Relaxed surfaces of AsSi2H4 (R-3)

Miller indices refer to the conventional cell with roughly a = 23.7 Å, c = 8.9 Å. A slab's termination, or an adsorbate's site, needn't be the most stable one. Unless it was free, the lattice is the bulk crystal's, which may come from another functional.

A (10-11) slab (12 As, 48 H and 24 Si atoms), relaxed in r2SCAN with the first 42 atoms held:
84
Lattice="13.9646 0 0 -6.0304 12.5954 0 0 0 30.0253" pbc="T T F"
Si 9.292 3.889 11.175
H 10.117 6.946 11.192
H -1.896 12.052 11.389
As -1.079 5.3 11.508
Si -0.632 7.614 11.691
Si -0.504 11.697 11.779
H 3.881 2.309 12.023
As 6.814 1.019 12.31
H 0.718 7.8 12.288
H -1.629 8.288 12.564
H 9.165 3.759 12.65
H 2.014 4.175 13.03
H -0.567 10.868 13.012
Si 4.92 2.205 13.082
H 5.336 3.579 13.472
H 0.371 2.598 13.816
Si -1.768 5.139 13.762
H 11.654 3.773 13.986
H -2.827 6.129 14.094
Si 1.293 3.689 14.236
As 4.007 1.004 14.9
As 0.12 5.547 15.125
Si 2.833 2.862 15.79
H 6.954 0.422 15.931
H 6.437 2.778 16.039
H 3.755 3.953 16.209
Si 5.894 1.412 16.264
H -1.21 2.972 16.553
Si -0.794 4.346 16.943
H 2.113 2.376 16.995
H -1.337 8.278 17.014
H 8.927 2.791 17.375
H -0.274 10.858 17.461
As 11.277 5.532 17.715
H -2.622 11.347 17.738
H 0.245 4.242 18.002
Si -1.399 7.45 18.246
Si -1.272 11.532 18.334
As 5.206 1.25 18.518
H -0.008 7.094 18.636
H 1.943 12.2 18.833
Si 8.799 2.661 18.85
H 6.676 4.592 7.459
As 3.231 7.745 7.948
H 0.769 5.864 8.403
H 7.604 6.552 8.537
Si 6.628 5.44 8.679
H 0.91 11.242 8.954
Si 1.339 7.022 9.149
H 7.569 1.508 9.238
H 10.818 5.816 9.184
Si 4.472 6.2 9.242
H 3.677 4.959 9.478
As -0.52 8.492 9.491
H 5.222 1.919 9.627
Si 6.587 2.076 10.198
Si 0.664 10.432 10.177
H 1.776 6.508 10.477
H 9.797 2.616 10.597
H 4.645 6.845 10.576
As 6.997 4.327 10.738
Si 10.701 5.684 10.66
H 1.987 10.103 10.778
H -3.891 9.043 19.247
As 11.095 2.224 19.287
Si 7.39 0.867 19.365
H 8.295 3.935 19.429
H 7.415 12.301 19.449
H 2.35 0.042 19.548
Si 11.505 4.475 19.828
Si -2.568 8.715 19.849
H -1.095 4.631 20.399
H 0.45 1.592 20.547
As -1.384 10.654 20.535
Si 13.619 0.351 20.783
H 7.274 0.735 20.842
H 10.522 5.043 20.787
Si -3.243 12.125 20.876
H -2.814 7.905 21.071
Si 11.463 1.111 21.346
H 10.487 -0.001 21.489
H 3.358 0.687 21.623
As -5.135 11.401 22.077
H 11.416 1.959 22.566

A (02-21) slab (12 As, 48 H and 24 Si atoms), relaxed in r2SCAN:
84
Lattice="14.8862 0 0 -3.8711 14.374 0 0 0 27.1859" pbc="T T F"
H 3.829 12.407 7.704
H 10.437 10.02 7.962
As 11.535 7.059 8.083
Si 9.044 6.843 8.185
H 0.759 11.276 8.506
H 8.894 8.456 8.605
H 10.236 3.62 8.752
Si 10.462 8.902 8.941
H 7.406 10.858 8.974
As 3.828 11.67 9.033
H 1.176 13.562 9.144
H -1.923 10.733 9.235
H 12.472 2.962 9.327
Si 1.538 12.147 9.425
As 6.87 13.937 9.418
H 10.673 12.467 9.622
H 9.01 6.529 9.677
Si 11.276 3.707 9.812
H 7.739 0.428 9.919
Si 7.602 11.792 10.115
Si 11.863 5.957 10.155
Si 4.658 13.569 10.173
H -1.586 6.004 10.545
Si -1.996 10.228 10.632
H -1.152 9.009 10.738
Si 9.87 11.818 10.694
H 11.06 6.557 11.25
As 10.654 9.619 11.165
H 12.919 0.787 11.327
H 6.816 11.279 11.27
Si 11.445 0.601 11.419
Si 1.012 11.627 11.643
H 4.616 13.272 11.629
As 10.336 2.664 11.727
H 1.438 10.235 11.954
H 10.07 12.581 11.953
As -1.297 11.965 12.07
H 1.749 12.549 12.547
H 13.369 3.381 12.607
H 7.289 14.121 12.605
Si 12.008 3.422 13.209
H 11.703 4.833 13.571
H -0.987 9.151 13.615
Si -1.292 10.562 13.977
H 8.967 1.435 14.639
H -2.653 10.603 14.579
H -0.444 14.236 14.581
As 12.013 2.019 15.116
H 0.647 1.403 15.233
H 9.279 3.749 15.232
Si 9.704 2.357 15.543
As 0.38 11.32 15.459
H 6.1 0.711 15.557
Si -0.729 13.383 15.767
H 3.9 2.705 15.916
H -0.344 7.427 15.936
H -2.202 13.196 15.859
As 0.062 4.364 16.021
H 11.868 4.975 16.448
Si 0.846 2.165 16.492
Si 12.712 3.756 16.554
H 12.303 7.98 16.641
Si 6.058 0.415 17.013
Si -1.147 8.027 17.031
Si 3.114 2.192 17.071
H 2.977 13.556 17.267
Si -0.56 10.277 17.374
H 1.706 7.455 17.509
H 0.043 1.517 17.564
As 3.847 0.047 17.768
Si 9.178 1.836 17.761
H -1.756 11.022 17.859
H 9.54 0.422 18.041
H 12.639 3.251 17.951
As 6.888 2.314 18.153
H 3.31 3.126 18.212
Si 0.254 5.082 18.245
H 0.48 10.364 18.434
H 1.822 5.527 18.58
H 9.957 2.708 18.68
Si 1.672 7.141 19.001
As -0.819 6.924 19.103
H 0.279 3.963 19.224
H 6.887 1.577 19.482

A (11-20) slab (12 As, 48 H and 24 Si atoms), relaxed in r2SCAN with the first 40 atoms held:
84
Lattice="13.9646 0 0 -3.8077 17.4512 0 0 0 25.6957" pbc="T T F"
Si 2.833 7.416 10.676
H 6.437 7.679 10.683
Si 0.929 16.142 10.676
H 4.533 16.405 10.683
H 11.654 5.409 10.906
Si 1.293 5.672 10.913
H 9.75 14.135 10.906
Si -0.611 14.398 10.913
H 2.014 4.372 10.952
H -1.21 8.094 11.043
H 0.11 13.098 10.952
H -3.114 16.82 11.043
H 10.83 0.202 11.159
H 8.927 8.928 11.159
Si 10.703 1.631 11.548
As 12.885 2.555 11.48
Si 8.799 10.357 11.548
As 10.981 11.28 11.48
H 3.755 7.432 11.844
H 1.851 16.158 11.844
Si 12.197 4.725 12.11
Si 10.293 13.451 12.11
Si -0.794 7.984 12.468
Si -2.698 16.71 12.468
H 2.149 0.288 12.736
H 0.245 9.014 12.736
H 10.117 1.689 12.915
H 8.213 10.414 12.915
As 0.12 5.863 12.964
As -1.784 14.589 12.964
H 11.137 4.694 13.153
H 9.233 13.42 13.153
Si 13.333 1.926 13.714
Si 11.429 10.651 13.714
As 11.277 8.298 13.847
As 9.373 17.023 13.847
H 0.718 2.421 14.095
H -1.185 11.146 14.095
H 12.335 2.511 14.649
H 10.431 11.236 14.649
H 7.52 1.861 6.973
H 5.202 2.022 7.633
As 6.816 4.827 7.821
H 3.408 10.961 7.769
Si 6.576 2.519 7.917
As 5.332 13.657 7.99
H 5.034 17.135 8.431
H 6.883 8.607 8.496
As 3.989 7.293 8.619
H 9.832 2.701 8.696
Si 4.287 11.749 8.672
As 2.153 15.796 8.661
H 3.81 4.169 8.796
H 7.782 11.526 8.764
Si 4.892 5.146 9.102
H 2.952 12.485 9.39
Si 3.59 14.061 9.385
Si 5.836 8.43 9.537
Si 3.981 17.102 9.479
H -1.537 14.379 9.749
H 0.363 5.655 9.751
As 7.072 1.799 10.14
Si 9.257 2.73 10.068
Si 7.319 11.522 10.174
H 9.126 4.146 10.495
As 5.195 10.519 10.482
H 4.052 0.003 10.567
H 5.159 5.054 10.568
H 2.09 8.707 10.683
H 7.249 12.912 10.686
H 3.686 14.001 10.87
H -0.019 8.631 15.637
H -1.868 17.286 15.602
Si -1.415 8.157 15.84
Si -3.287 16.913 15.837
H -1.36 6.721 16.223
H -3.355 15.521 16.348
H 0.016 2.336 17.316
H -2.318 10.835 17.296
Si 13.631 0.898 17.424
H 10.089 9.025 17.642
Si 11.528 9.378 17.553
H 12.211 0.723 17.821
H -1.788 9.074 18.855

A (14-50) slab (18 As, 72 H and 36 Si atoms), relaxed in r2SCAN:
126
Lattice="8.9309 0 0 2.977 36.0976 0 0 0 27.1713" pbc="T T F"
H 3.183 5.107 6.242
As 3.161 15.709 6.786
H 6.177 16.632 7.003
H 6.391 30.028 6.959
H 5.388 5.257 7.224
H 9.349 7.062 7.403
H 8.838 10.139 7.402
Si 3.926 5.294 7.524
Si 5.094 15.946 7.761
As 8.868 14.143 8.065
H 6.796 8.162 8.18
As 3.391 7.398 8.386
H 2.04 10.558 8.442
Si 6.837 30.149 8.371
H 8.223 29.631 8.479
Si 2.219 14.565 8.613
Si 1.091 6.99 8.727
Si 9.514 10.413 8.699
H 2.84 13.234 8.845
H 6.827 31.582 8.76
H 8.283 17.108 9.029
H 0.842 5.651 9.321
H 5.632 18.565 9.365
H 5.559 27.475 9.518
H 3.992 29.301 9.476
Si 8.683 12.386 9.64
Si 8.038 15.745 9.574
Si 6.978 8.261 9.653
Si 5.404 28.935 9.764
H 2.286 15.317 9.897
As 5.719 15.367 9.936
H 7.243 12.212 9.972
H 6.178 9.414 10.149
As 9.237 8.63 10.235
Si 5.284 17.646 10.484
As 6.265 6.227 10.624
Si 4.009 6.925 10.618
H 3.826 17.756 10.741
H 9.41 12.684 10.905
H 8.668 15.655 10.917
H 3.164 5.847 11.194
H 8.261 27.545 11.235
H 8.843 29.885 11.325
H 3.811 8.165 11.416
H 7.978 18.163 12.027
H 3.418 23.074 11.992
Si 8.06 28.81 11.991
As 5.795 29.472 12.04
H 5.829 26.256 12.149
As 2.792 27.132 12.19
H 3.042 20.137 12.261
Si 6.535 18.257 12.368
Si 6.661 6.994 12.832
Si 5.065 27.357 12.794
H 6.473 8.466 12.95
H 9.622 21.721 12.905
As 6.105 20.511 12.952
H 11.234 30.168 12.981
H 8.077 6.681 13.159
Si 3.632 23.547 13.387
H 6.256 17.316 13.486
Si 3.841 20.133 13.515
H 5.07 23.894 13.542
H 9.815 25.096 13.629
Si 11.044 28.857 13.657
H 8.629 31.674 13.685
Si 2.322 25.443 13.784
H 3.831 6.211 14.013
H 5.435 4.426 14.222
H 3.65 18.822 14.19
As 8.78 28.478 14.219
Si 5.247 5.898 14.339
H 5.262 27.269 14.266
Si 9.82 21.633 14.377
Si 8.35 30.732 14.803
H 2.912 28.852 14.911
As 3.162 21.857 14.981
H 9.056 22.733 15.022
As 9.09 19.517 15.131
H 6.907 30.827 15.145
Si 6.825 20.18 15.18
H 2.536 25.916 15.179
H 8.097 4.727 15.755
H 6.042 19.104 15.846
H 6.624 21.445 15.936
H 8.744 7.045 15.977
H 2.498 0.208 16.267
H 6.216 33.335 16.254
H 11.059 31.233 16.43
As 5.643 6.665 16.547
Si 7.898 5.967 16.553
Si 9.601 31.344 16.687
As 2.671 4.262 16.936
H 5.73 3.478 17.022
H 4.665 0.68 17.199
As 9.166 33.622 17.236
H 3.668 33.673 17.274
Si 9.481 20.055 17.407
Si 3.225 0.506 17.531
Si 4.93 4.631 17.519
Si 6.847 33.245 17.597
H 1.962 19.688 17.695
H 9.326 21.515 17.653
H 9.252 30.425 17.807
H 2.135 7.241 17.85
H 6.602 31.882 18.142
H 3.114 35.756 18.326
Si 1.886 5.902 18.444
H 8.057 17.408 18.411
Si 2.394 2.479 18.472
Si 3.735 34.424 18.558
H 0.937 2.334 18.729
H 6.661 19.358 18.692
As 8.517 5.494 18.786
Si 8.048 18.84 18.801
H 5.112 4.73 18.991
As 6.017 34.846 19.106
Si 9.791 33.044 19.411
Si 7.982 7.598 19.647
H 3.07 2.753 19.769
H 2.559 5.83 19.768
H 6.519 7.635 19.947
H 8.494 18.961 20.212
H 8.708 32.358 20.168
As 2.793 33.281 20.385
H 8.725 7.785 20.929
